Relaxed surfaces of Cu3PO4 (P-3m1)

Miller indices refer to the conventional cell with roughly a = 6.3 Å, c = 5.2 Å. A slab's termination, or an adsorbate's site, needn't be the most stable one. Unless it was free, the lattice is the bulk crystal's, which may come from another functional.

A (0001) slab with H added as an adsorbate (12 Cu, 1 H, 16 O and 4 P atoms, net moment 1 μB), relaxed in r2SCAN with the first 16 atoms held:
33
Lattice="6.3083 0 0 -3.1542 5.4631 0 0 0 22.577" pbc="T T F"
O 0 2.193 5.821
O -1.255 4.367 5.821
O 1.255 4.367 5.821
Cu 1.246 0.719 6.218
Cu 5.062 0.719 6.218
Cu 3.154 4.024 6.218
P 0 3.642 6.372
O 3.154 1.821 6.883
O 0 3.642 7.917
P 3.154 1.821 8.421
Cu 0 1.463 8.636
Cu -1.887 4.731 8.636
Cu 1.887 4.731 8.636
O 1.909 1.102 8.989
O 4.399 1.102 8.989
O 3.154 3.259 8.989
O 0.029 2.183 11.08
O 1.27 4.335 11.076
Cu 5.202 0.63 11.318
Cu 1.353 0.683 11.379
Cu 3.232 3.937 11.381
O -1.165 4.307 11.634
P 0.16 3.542 11.797
O 2.87 1.977 12.077
O 0.478 3.361 13.304
O 4.64 0.959 13.481
P 3.304 1.729 13.531
Cu 0.247 1.393 14.061
Cu 2.07 4.547 14.057
Cu -1.737 4.641 14.156
O 2.262 0.903 14.308
O 3.498 3.047 14.304
H -3.139 5.45 14.941

A (0001) slab with H added as an adsorbate (12 Cu, 1 H, 16 O and 4 P atoms, net moment 1 μB), relaxed in r2SCAN with the first 16 atoms held:
33
Lattice="6.3083 0 0 -3.1542 5.4631 0 0 0 22.577" pbc="T T F"
O 0 2.193 5.821
O -1.255 4.367 5.821
O 1.255 4.367 5.821
Cu 1.246 0.719 6.218
Cu 5.062 0.719 6.218
Cu 3.154 4.024 6.218
P 0 3.642 6.372
O 3.154 1.821 6.883
O 0 3.642 7.917
P 3.154 1.821 8.421
Cu 0 1.463 8.636
Cu -1.887 4.731 8.636
Cu 1.887 4.731 8.636
O 1.909 1.102 8.989
O 4.399 1.102 8.989
O 3.154 3.259 8.989
O 0.066 2.234 10.912
O -1.158 4.409 10.856
O 1.359 4.408 11.056
Cu 1.114 0.618 11.265
P 0.056 3.685 11.466
Cu 5.026 0.768 11.92
Cu 3.083 3.951 12.081
O 3.616 2.111 12.872
O -0.072 3.641 13.019
Cu 0.456 1.732 13.525
Cu -1.549 5.004 13.528
Cu 2.413 5.178 14.04
P 3.416 1.798 14.366
O 2.037 1.204 14.661
O 4.511 0.99 15.031
O 3.422 3.268 15.084
H 3.541 3.187 16.038

A (0001) slab with H added as an adsorbate (12 Cu, 1 H, 16 O and 4 P atoms, net moment 1 μB), relaxed in r2SCAN with the first 16 atoms held:
33
Lattice="6.3083 0 0 -3.1542 5.4631 0 0 0 22.577" pbc="T T F"
O 0 2.193 5.821
O -1.255 4.367 5.821
O 1.255 4.367 5.821
Cu 1.246 0.719 6.218
Cu 5.062 0.719 6.218
Cu 3.154 4.024 6.218
P 0 3.642 6.372
O 3.154 1.821 6.883
O 0 3.642 7.917
P 3.154 1.821 8.421
Cu 0 1.463 8.636
Cu -1.887 4.731 8.636
Cu 1.887 4.731 8.636
O 1.909 1.102 8.989
O 4.399 1.102 8.989
O 3.154 3.259 8.989
O -0.012 2.216 11.024
O 1.23 4.367 11.03
O -1.252 4.366 11.347
Cu 5.041 0.733 11.393
Cu 1.251 0.754 11.417
Cu 3.127 4.004 11.422
P 0.048 3.614 11.697
O 3.2 1.796 12.153
O 0.256 3.489 13.206
P 3.258 1.757 13.693
Cu 0.132 1.356 13.841
Cu 2.04 4.661 13.851
O 4.528 1.023 14.189
O 2.009 1.016 14.251
O 3.271 3.205 14.258
Cu -1.663 4.596 14.581
H -0.89 4.149 15.799

A (0001) slab with H added as an adsorbate (12 Cu, 1 H, 16 O and 4 P atoms, net moment 1 μB), relaxed in HSE06+D4 with the first 16 atoms held:
33
Lattice="6.3083 0 0 -3.1542 5.4631 0 0 0 22.577" pbc="T T F"
O 0 2.193 5.821
O -1.255 4.367 5.821
O 1.255 4.367 5.821
Cu 1.246 0.719 6.218
Cu 5.062 0.719 6.218
Cu 3.154 4.024 6.218
P 0 3.642 6.372
O 3.154 1.821 6.883
O 0 3.642 7.917
P 3.154 1.821 8.421
Cu 0 1.463 8.636
Cu -1.887 4.731 8.636
Cu 1.887 4.731 8.636
O 1.909 1.102 8.989
O 4.399 1.102 8.989
O 3.154 3.259 8.989
O -1.227 4.367 10.94
O 0.02 2.213 10.95
O 1.266 4.377 10.956
Cu 1.167 0.668 11.319
Cu 4.9 0.815 11.469
P 0.021 3.655 11.486
Cu 3.131 3.842 11.616
O 3.322 1.964 12.538
O 0.004 3.644 13.036
Cu -1.785 4.85 13.511
Cu 0.108 1.555 13.603
Cu 2.002 4.878 13.569
P 3.259 1.709 14.041
O 1.96 1.075 14.511
O 4.488 1.017 14.601
O 3.262 3.204 14.709
H 3.261 3.157 15.671

A (0001) slab (12 Cu, 16 O and 4 P atoms), relaxed in HSE06+D4 with the first 16 atoms held:
32
Lattice="6.3083 0 0 -3.1542 5.4631 0 0 0 22.577" pbc="T T F"
O 0 2.193 5.821
O -1.255 4.367 5.821
O 1.255 4.367 5.821
Cu 1.246 0.719 6.218
Cu 5.062 0.719 6.218
Cu 3.154 4.024 6.218
P 0 3.642 6.372
O 3.154 1.821 6.883
O 0 3.642 7.917
P 3.154 1.821 8.421
Cu 0 1.463 8.636
Cu -1.887 4.731 8.636
Cu 1.887 4.731 8.636
O 1.909 1.102 8.989
O 4.399 1.102 8.989
O 3.154 3.259 8.989
O 0 2.205 11.115
O -1.245 4.361 11.115
O 1.245 4.361 11.115
Cu 1.321 0.763 11.378
Cu 4.987 0.763 11.378
Cu 3.154 3.938 11.378
P 0 3.642 11.667
O 3.154 1.821 12.154
O 0 3.642 13.199
P 3.154 1.821 13.691
Cu 0 1.495 13.941
Cu -1.859 4.716 13.941
Cu 1.859 4.716 13.941
O 1.901 1.098 14.231
O 4.407 1.098 14.231
O 3.154 3.268 14.231

A (0001) slab with H added as an adsorbate (12 Cu, 1 H, 16 O and 4 P atoms, net moment 1 μB), relaxed in HSE06+D4 with the first 16 atoms held:
33
Lattice="6.3083 0 0 -3.1542 5.4631 0 0 0 22.577" pbc="T T F"
O 0 2.193 5.821
O -1.255 4.367 5.821
O 1.255 4.367 5.821
Cu 1.246 0.719 6.218
Cu 5.062 0.719 6.218
Cu 3.154 4.024 6.218
P 0 3.642 6.372
O 3.154 1.821 6.883
O 0 3.642 7.917
P 3.154 1.821 8.421
Cu 0 1.463 8.636
Cu -1.887 4.731 8.636
Cu 1.887 4.731 8.636
O 1.909 1.102 8.989
O 4.399 1.102 8.989
O 3.154 3.259 8.989
O 0.041 2.175 11.091
O 1.284 4.331 11.092
Cu 1.388 0.706 11.336
Cu 5.137 0.67 11.327
Cu 3.23 3.897 11.337
O -1.168 4.309 11.511
P 0.142 3.553 11.764
O 2.957 1.927 12.056
O 0.394 3.406 13.282
P 3.312 1.721 13.529
O 4.642 0.954 13.581
Cu 0.248 1.409 14.074
Cu 2.051 4.532 14.074
Cu -1.678 4.602 14.171
O 2.232 0.919 14.267
O 3.467 3.058 14.267
H -3.099 5.423 14.921
